Relaxed structures from a DFT study of these cases:
- W in place of one Si atom in the top plane of the Si-terminated CoSi2(111) surface
- W in place of one Si atom 1.5 Å below the Si-terminated CoSi2(111) surface
- W in place of one Si atom 4.5 Å below the Si-terminated CoSi2(111) surface
- W in place of one Si atom 6.1 Å below the Si-terminated CoSi2(111) surface

They can include metastable forms, forms that only their symmetry keeps from distorting, and reference structures, such as a clean host or a free molecule. Many lattices were held, and may come from another functional. Learned potentials proposed many of the starting structures, and made any amorphous part.

A slab (16 Co, 31 Si and 1 W atoms), relaxed in rev-vdW-DF2 with the first 12 atoms held:
48
Lattice="7.5604 0 0 -3.7802 6.5475 0 0 0 24.3" pbc="T T F"
Si 0 2.183 5.5
Si 3.78 2.183 5.5
Si -1.89 5.456 5.5
Si 1.89 5.456 5.5
Co 1.89 1.091 6.272
Co 5.67 1.091 6.272
Co 0 4.365 6.272
Co 3.78 4.365 6.272
Si 0 0 7.043
Si 3.78 0 7.043
Si -1.89 3.274 7.043
Si 1.89 3.274 7.043
Si 3.78 4.365 8.549
Si 1.885 1.094 8.561
Si 5.675 1.094 8.561
Si 0 4.36 8.561
Co 3.78 0 9.375
Co 1.901 3.28 9.366
Co 5.659 3.28 9.366
Co 3.78 6.535 9.366
Si 0 2.183 10.096
Si 3.78 2.2 10.16
Si -1.906 5.447 10.16
Si 1.906 5.447 10.16
Si 3.78 0 11.596
Si 1.926 3.294 11.659
Si 5.635 3.294 11.66
Si 3.781 6.507 11.659
Co 0.001 2.183 12.393
Co 3.781 2.186 12.524
Co -1.893 5.455 12.524
Co 1.893 5.455 12.524
Si 1.781 1.155 13.151
Si 5.781 1.155 13.151
Si 0 4.238 13.151
Si 3.781 4.365 13.327
W 3.781 0 14.167
Si 0.001 2.183 14.76
Si 3.781 2.334 14.961
Si -2.021 5.381 14.96
Si 2.022 5.381 14.961
Co 1.853 1.113 15.49
Co 5.709 1.113 15.49
Co 0.001 4.321 15.49
Co 3.781 4.365 15.831
Si 0.001 0.1 16.339
Si -1.803 3.224 16.339
Si 1.804 3.224 16.339

A slab (16 Co, 31 Si and 1 W atoms), relaxed in rev-vdW-DF2 with the first 12 atoms held:
48
Lattice="7.5604 0 0 -3.7802 6.5475 0 0 0 24.3" pbc="T T F"
Si 0 2.183 5.5
Si 3.78 2.183 5.5
Si -1.89 5.456 5.5
Si 1.89 5.456 5.5
Co 1.89 1.091 6.272
Co 5.67 1.091 6.272
Co 0 4.365 6.272
Co 3.78 4.365 6.272
Si 0 0 7.043
Si 3.78 0 7.043
Si -1.89 3.274 7.043
Si 1.89 3.274 7.043
Si 1.89 1.093 8.565
Si 5.67 1.091 8.555
Si 0.002 4.364 8.565
Si 3.778 4.364 8.565
Co 0 0 9.356
Co 3.78 0 9.356
Co -1.89 3.274 9.356
Co 1.89 3.274 9.367
Si -0.004 2.18 10.132
Si 3.784 2.18 10.132
Si 1.89 5.461 10.132
Si -1.89 5.456 10.165
Si -1.89 3.28 11.669
Si 1.89 3.274 11.672
Si -3.776 6.545 11.669
Si -0.005 6.544 11.669
Co 0.004 2.185 12.446
Co 3.776 2.185 12.446
Co 1.89 5.451 12.446
Co -1.89 5.457 12.497
Si 1.89 1.099 13.239
Si 5.67 1.091 13.24
Si 0.006 4.361 13.24
Si 3.773 4.361 13.239
Si 0.021 2.195 14.765
Si 3.759 2.195 14.764
Si 1.89 5.431 14.765
W -1.891 5.457 14.893
Co 1.89 1.12 15.576
Co 5.67 1.091 15.561
Co 0.023 4.351 15.576
Co 3.756 4.351 15.576
Si 3.833 0.031 16.234
Si 7.507 0.031 16.234
Si 5.67 3.213 16.234
Si 1.889 3.275 16.3

A slab (16 Co, 31 Si and 1 W atoms), relaxed in rev-vdW-DF2 with the first 12 atoms held:
48
Lattice="7.5604 0 0 -3.7802 6.5475 0 0 0 24.3" pbc="T T F"
Si 0 2.183 5.5
Si 3.78 2.183 5.5
Si -1.89 5.456 5.5
Si 1.89 5.456 5.5
Co 1.89 1.091 6.272
Co 5.67 1.091 6.272
Co 0 4.365 6.272
Co 3.78 4.365 6.272
Si 0 0 7.043
Si 3.78 0 7.043
Si -1.89 3.274 7.043
Si 1.89 3.274 7.043
Si 1.884 1.087 8.558
Si 5.677 1.087 8.558
Si 0 4.365 8.571
Si 3.78 4.373 8.558
Co 0 0 9.367
Co 3.78 0.001 9.383
Co -1.891 3.273 9.383
Co 1.891 3.273 9.383
Si 3.78 2.182 10.145
Si 0 2.187 10.154
Si -1.886 5.454 10.154
Si 1.887 5.454 10.154
W 0 0 11.726
Si -1.873 3.283 11.715
Si 1.874 3.283 11.715
Si 0 6.528 11.716
Co 0 2.2 12.505
Co 3.781 2.182 12.476
Co -1.875 5.447 12.504
Co 1.875 5.447 12.505
Si 1.903 1.098 13.311
Si 5.658 1.098 13.312
Si 3.78 4.35 13.311
Si 0 4.365 13.352
Si 0.001 2.198 14.831
Si 3.781 2.182 14.822
Si -1.876 5.449 14.831
Si 1.877 5.449 14.831
Co 1.896 1.094 15.6
Co 5.666 1.094 15.601
Co 3.781 4.359 15.6
Co 0.001 4.365 15.673
Si 0.001 0 16.301
Si 3.781 0.015 16.323
Si 1.904 3.266 16.323
Si 5.657 3.266 16.323

A slab (16 Co, 31 Si and 1 W atoms), relaxed in rev-vdW-DF2 with the first 12 atoms held:
48
Lattice="7.5604 0 0 -3.7802 6.5475 0 0 0 24.3" pbc="T T F"
Si 0 2.183 5.5
Si 3.78 2.183 5.5
Si -1.89 5.456 5.5
Si 1.89 5.456 5.5
Co 1.89 1.091 6.272
Co 5.67 1.091 6.272
Co 0 4.365 6.272
Co 3.78 4.365 6.272
Si 0 0 7.043
Si 3.78 0 7.043
Si -1.89 3.274 7.043
Si 1.89 3.274 7.043
Si 1.89 1.091 8.552
Si 5.67 1.105 8.559
Si -0.012 4.358 8.559
Si 3.792 4.358 8.559
Co 0.011 0.006 9.376
Co 3.769 0.006 9.376
Co -1.89 3.274 9.392
Co 1.89 3.261 9.376
Si 0.016 2.173 10.157
Si 3.764 2.173 10.157
Si -1.89 5.475 10.157
W 1.89 5.456 10.154
Si 0.001 0 11.729
Si 3.781 0 11.729
Si -1.89 3.274 11.72
Si 1.89 3.273 11.729
Co -0.008 2.187 12.489
Co 3.789 2.187 12.488
Co -1.889 5.446 12.489
Co 1.891 5.456 12.516
Si 1.89 1.091 13.256
Si 5.671 1.084 13.328
Si 0.007 4.368 13.328
Si 3.775 4.368 13.328
Si -0.008 2.187 14.824
Si 3.791 2.187 14.823
Si -1.889 5.444 14.824
Si 1.891 5.455 14.828
Co 1.892 1.09 15.532
Co 5.672 1.098 15.638
Co -0.005 4.36 15.638
Co 3.788 4.36 15.638
Si 0.013 0.005 16.292
Si 3.771 0.005 16.293
Si -1.889 3.273 16.34
Si 1.892 3.26 16.292
